Relaxed point defects in ScO (Pmmn)

Each is one defect in a periodic cell, named by the atoms that it adds and removes. Nearby atoms may have rearranged, and its site needn't be the most stable one. Unless it was free, the lattice is the bulk crystal's, which may come from another functional.

One interstitial B atom (BO36Sc36), relaxed in PBEsol with the lattice free:
73
Lattice="0 -0.0804 9.8497 10.2638 0 0 0 10.1033 4.8405" pbc="T T T"
B 9.41 0.131 0.238
O 0.858 3.964 2.303
O 7.698 3.964 2.303
O 4.278 1.045 2.445
O 4.278 3.931 2.378
O 0.994 1.06 2.513
O 7.561 1.06 2.513
Sc 9.41 0.792 3.493
Sc 2.553 4.242 3.517
Sc 6.003 4.242 3.517
Sc 9.41 4.315 3.462
Sc 2.603 0.669 3.641
Sc 5.952 0.669 3.641
Sc 2.577 7.546 3.981
Sc 5.978 7.546 3.981
Sc 9.41 7.95 3.959
O 9.41 2.564 4.516
O 2.578 2.501 4.701
O 5.977 2.501 4.701
O 4.278 7.524 5.131
O 0.854 7.555 5.066
O 7.702 7.555 5.066
Sc 4.278 2.44 5.834
Sc 0.783 2.535 5.788
Sc 7.773 2.535 5.788
Sc 4.278 5.736 6.243
Sc 0.898 5.8 6.216
Sc 7.657 5.8 6.216
Sc 0.786 9.311 6.304
Sc 4.278 9.293 6.27
Sc 7.769 9.311 6.304
O 1.049 1.103 7.296
O 7.507 1.103 7.296
O 4.278 3.883 7.331
O 0.928 3.973 7.283
O 7.627 3.973 7.283
O 9.41 6.14 7.267
O 4.278 1.015 7.39
O 2.609 6.081 7.393
O 5.946 6.081 7.393
O 2.609 8.92 7.448
O 5.946 8.92 7.448
O 9.41 8.919 7.606
Sc 9.41 1.023 8.128
Sc 9.41 4.289 8.316
Sc 2.592 0.673 8.532
Sc 5.963 0.673 8.532
Sc 2.567 4.221 8.48
Sc 5.988 4.221 8.48
Sc 9.41 7.397 8.922
Sc 2.555 7.479 8.922
Sc 6.001 7.479 8.922
O 9.41 2.692 9.485
O 2.51 2.443 9.669
O 6.046 2.443 9.669
O 4.278 7.487 10.042
O 0.84 7.556 10.068
O 7.716 7.556 10.068
Sc 0.71 2.273 10.78
Sc 7.846 2.273 10.78
Sc 4.278 2.391 10.765
Sc 0.92 9.349 11.126
Sc 7.635 9.349 11.126
Sc 4.278 5.714 11.182
Sc 0.856 5.764 11.197
Sc 7.699 5.764 11.197
Sc 4.278 9.245 11.185
O 9.41 9.098 12.134
O 2.568 6.039 12.324
O 5.987 6.039 12.324
O 9.41 6.135 12.337
O 2.559 8.928 12.346
O 5.997 8.928 12.346
